Relaxed structures: P-3m1 Pr2O2S(0001) on Pnma TaVO5(010)

6 cells of Pr2O2S(0001) on 1 of TaVO5(010), with [1-100] along [001]; the film is strained by +0.4% and −0.9% in the plane and +0.3% along its normal. The learned potential PET-MAD placed the film on the substrate, for up to three pairs of terminations. DFT then relaxed up to 6 Å on each side of the interface, with the rest of the substrate held and the rest of the film rigid, and the same atoms of each slab alone.

The interface (106 O, 36 Pr, 18 S, 14 Ta and 14 V atoms), relaxed in r2SCAN+rVV10:
188
Lattice="6.9512 0 0 0 11.8862 0 0 0 53.76" pbc="T T F"
O 3.221 6.556 7.159
O 4.533 10.276 7.483
O 5.652 4.467 7.553
O 2.182 11.522 8.182
O 0.464 2.473 8.328
O 1.055 5.395 8.474
V 6.739 4.215 8.649
Ta 2.486 6.732 8.709
V 3.51 10.287 8.672
O 2.828 8.712 8.871
Ta 1.218 0.955 9.078
O 3.629 5.9 9.985
O 6.914 0.136 10.102
O 2.548 1.634 10.137
O 4.407 10.778 10.133
O 5.956 4.428 10.209
O 0.973 7.409 10.151
O 6.76 9.559 11.401
Ta 4.676 5.321 11.46
V 0.186 7.838 11.517
Ta 5.763 11.169 11.504
O 5.639 6.988 11.56
O 4.861 1.135 11.662
V 3.408 1.961 11.654
O 3.602 3.614 11.661
O 0 0 12.874
O 2.395 1.449 12.881
O 5.871 4.494 12.867
O 3.476 5.943 12.874
O 1.08 7.392 12.881
O 4.556 10.437 12.867
Ta 1.099 0.694 14.258
O 0.178 2.422 14.258
V 6.756 4.106 14.258
O 1.269 4.99 14.258
Ta 2.377 6.637 14.258
O 3.298 8.366 14.258
V 3.67 10.049 14.258
O 2.207 10.933 14.258
O 0 0 15.643
O 2.395 1.449 15.636
O 3.476 5.943 15.643
O 1.08 7.392 15.636
O 5.871 4.494 15.65
O 4.556 10.437 15.65
O 4.744 0.953 17.028
V 3.281 1.837 17.028
O 3.654 3.521 17.028
Ta 4.574 5.25 17.028
O 5.682 6.896 17.028
V 0.195 7.781 17.028
O 6.773 9.464 17.028
Ta 5.852 11.193 17.028
O 0 0 18.413
O 2.395 1.449 18.42
O 5.871 4.494 18.406
O 3.476 5.943 18.413
O 1.08 7.392 18.42
O 4.556 10.437 18.406
Ta 1.099 0.694 19.798
O 0.178 2.422 19.798
V 6.756 4.106 19.798
O 1.269 4.99 19.798
Ta 2.377 6.637 19.798
O 3.298 8.366 19.798
V 3.67 10.049 19.798
O 2.207 10.933 19.798
O 2.527 1.398 21.048
O 5.84 4.537 21.135
O 1.042 7.377 21.159
O 4.509 10.546 21.184
O 0.037 0.091 21.265
O 3.473 6.048 21.253
O 3.521 3.585 22.338
O 6.55 9.426 22.295
V 3.257 1.899 22.474
V 0.162 7.853 22.517
Ta 4.605 5.199 22.552
Ta 5.782 11.249 22.6
O 4.751 1.024 22.698
O 5.798 6.768 22.757
O 2.16 1.666 23.716
O 5.753 4.039 23.712
O 1.197 7.881 23.883
O 4.583 10.527 24.004
O 0.131 11.525 24.027
O 3.63 5.779 24.115
O 0.906 5.346 24.723
Ta 2.303 6.712 25.013
V 6.725 4.083 25.116
Ta 1.164 0.666 25.213
O 0.357 2.44 25.477
O 3.394 8.324 25.482
V 4.564 9.641 25.502
O 6.048 9.022 25.636
O 2.789 0.039 25.697
O 5.702 4.477 26.335
O 2.272 6.235 26.749
O 0.542 0.29 27.01
O 4.409 10.261 27.167
O 4.35 2.286 27.51
O 1.075 4.116 27.601
O 0.954 8.271 27.601
O 4.638 6.379 27.799
Pr 3.29 0.417 28.039
Pr 6.628 2.395 28.041
Pr 3.362 4.377 28.013
Pr 6.882 6.176 28.051
Pr 3.228 8.09 28.146
Pr 6.743 10.063 28.06
S 5.57 0.27 29.924
S 2.106 10.27 29.926
S 2.08 2.237 29.973
S 5.599 4.254 30.043
S 5.596 8.298 30.036
S 2.12 6.233 30.078
Pr 0.952 0.311 31.922
Pr 4.42 2.288 31.921
Pr 0.952 4.259 31.927
Pr 4.434 6.249 31.929
Pr 0.948 8.229 31.933
Pr 4.429 10.212 31.929
O 3.258 0.305 32.557
O 6.734 2.286 32.557
O 3.258 4.267 32.557
O 6.734 6.248 32.557
O 3.258 8.229 32.557
O 6.734 10.21 32.557
O 0.959 0.308 34.332
O 4.434 2.289 34.332
O 0.959 4.27 34.332
O 4.434 6.251 34.332
O 0.959 8.232 34.332
O 4.434 10.213 34.332
Pr 3.268 0.307 34.959
Pr 6.743 2.288 34.959
Pr 3.268 4.269 34.959
Pr 6.743 6.25 34.959
Pr 3.268 8.231 34.959
Pr 6.743 10.212 34.959
S 5.584 0.306 36.887
S 2.108 2.287 36.887
S 5.584 4.268 36.887
S 2.108 6.249 36.887
S 5.584 8.23 36.887
S 2.108 10.211 36.887
Pr 0.949 0.305 38.817
Pr 4.424 2.286 38.817
Pr 0.949 4.267 38.817
Pr 4.424 6.248 38.817
Pr 0.949 8.229 38.817
Pr 4.424 10.21 38.817
O 3.258 0.305 39.444
O 6.734 2.286 39.444
O 3.258 4.267 39.444
O 6.734 6.248 39.444
O 3.258 8.229 39.444
O 6.734 10.21 39.444
O 0.959 0.308 41.219
O 4.434 2.289 41.219
O 0.959 4.27 41.219
O 4.434 6.251 41.219
O 0.959 8.232 41.219
O 4.434 10.213 41.219
Pr 3.271 0.304 41.873
Pr 6.747 2.285 41.873
Pr 3.271 4.266 41.873
Pr 6.747 6.247 41.873
Pr 3.271 8.228 41.873
Pr 6.747 10.209 41.873
S 5.584 0.305 43.845
S 2.109 2.286 43.845
S 5.584 4.267 43.845
S 2.109 6.248 43.845
S 5.584 8.229 43.845
S 2.109 10.21 43.845
Pr 0.951 0.301 45.831
Pr 4.426 2.282 45.831
Pr 0.951 4.263 45.831
Pr 4.426 6.244 45.831
Pr 0.951 8.225 45.831
Pr 4.426 10.206 45.831
O 3.262 0.3 46.422
O 6.738 2.281 46.422
O 3.262 4.262 46.422
O 6.738 6.243 46.422
O 3.262 8.224 46.422
O 6.738 10.205 46.422

The strained slab of P-3m1 Pr2O2S(0001) alone (36 O, 36 Pr and 18 S atoms), relaxed in r2SCAN+rVV10:
90
Lattice="6.9512 0 0 0 11.8862 0 0 0 33.6" pbc="T T F"
O 0.982 0.292 7.371
O 4.457 2.273 7.371
O 0.982 4.254 7.371
O 4.457 6.235 7.371
O 0.982 8.216 7.371
O 4.457 10.197 7.371
Pr 3.294 0.292 7.971
Pr 6.769 2.273 7.971
Pr 3.294 4.254 7.971
Pr 6.769 6.235 7.971
Pr 3.294 8.216 7.971
Pr 6.769 10.197 7.971
S 5.611 0.292 9.909
S 2.135 2.274 9.909
S 5.611 4.255 9.909
S 2.135 6.236 9.909
S 5.611 8.217 9.909
S 2.135 10.198 9.909
Pr 0.976 0.293 11.838
Pr 4.452 2.274 11.838
Pr 0.976 4.255 11.838
Pr 4.452 6.236 11.838
Pr 0.976 8.217 11.838
Pr 4.452 10.198 11.838
O 3.283 0.292 12.468
O 6.759 2.274 12.468
O 3.283 4.255 12.468
O 6.759 6.236 12.468
O 3.283 8.217 12.468
O 6.759 10.198 12.468
O 0.984 0.295 14.243
O 4.459 2.276 14.243
O 0.984 4.257 14.243
O 4.459 6.238 14.243
O 0.984 8.219 14.243
O 4.459 10.2 14.243
Pr 3.293 0.294 14.87
Pr 6.768 2.275 14.87
Pr 3.293 4.256 14.87
Pr 6.768 6.237 14.87
Pr 3.293 8.219 14.87
Pr 6.768 10.2 14.87
S 5.609 0.293 16.799
S 2.133 2.274 16.799
S 5.609 4.255 16.799
S 2.133 6.236 16.799
S 5.609 8.217 16.799
S 2.133 10.198 16.799
Pr 0.974 0.292 18.728
Pr 4.449 2.273 18.728
Pr 0.974 4.254 18.728
Pr 4.449 6.235 18.728
Pr 0.974 8.216 18.728
Pr 4.449 10.197 18.728
O 3.283 0.292 19.355
O 6.759 2.274 19.355
O 3.283 4.255 19.355
O 6.759 6.236 19.355
O 3.283 8.217 19.355
O 6.759 10.198 19.355
O 0.984 0.295 21.13
O 4.459 2.276 21.13
O 0.984 4.257 21.13
O 4.459 6.238 21.13
O 0.984 8.219 21.13
O 4.459 10.2 21.13
Pr 3.296 0.291 21.784
Pr 6.772 2.272 21.784
Pr 3.296 4.253 21.784
Pr 6.772 6.235 21.784
Pr 3.296 8.216 21.784
Pr 6.772 10.197 21.784
S 5.609 0.292 23.757
S 2.134 2.274 23.757
S 5.609 4.255 23.757
S 2.134 6.236 23.757
S 5.609 8.217 23.757
S 2.134 10.198 23.757
Pr 0.976 0.288 25.742
Pr 4.452 2.269 25.742
Pr 0.976 4.25 25.742
Pr 4.452 6.231 25.742
Pr 0.976 8.212 25.742
Pr 4.452 10.193 25.742
O 3.287 0.287 26.333
O 6.763 2.268 26.333
O 3.287 4.25 26.333
O 6.763 6.231 26.333
O 3.287 8.212 26.333
O 6.763 10.193 26.333
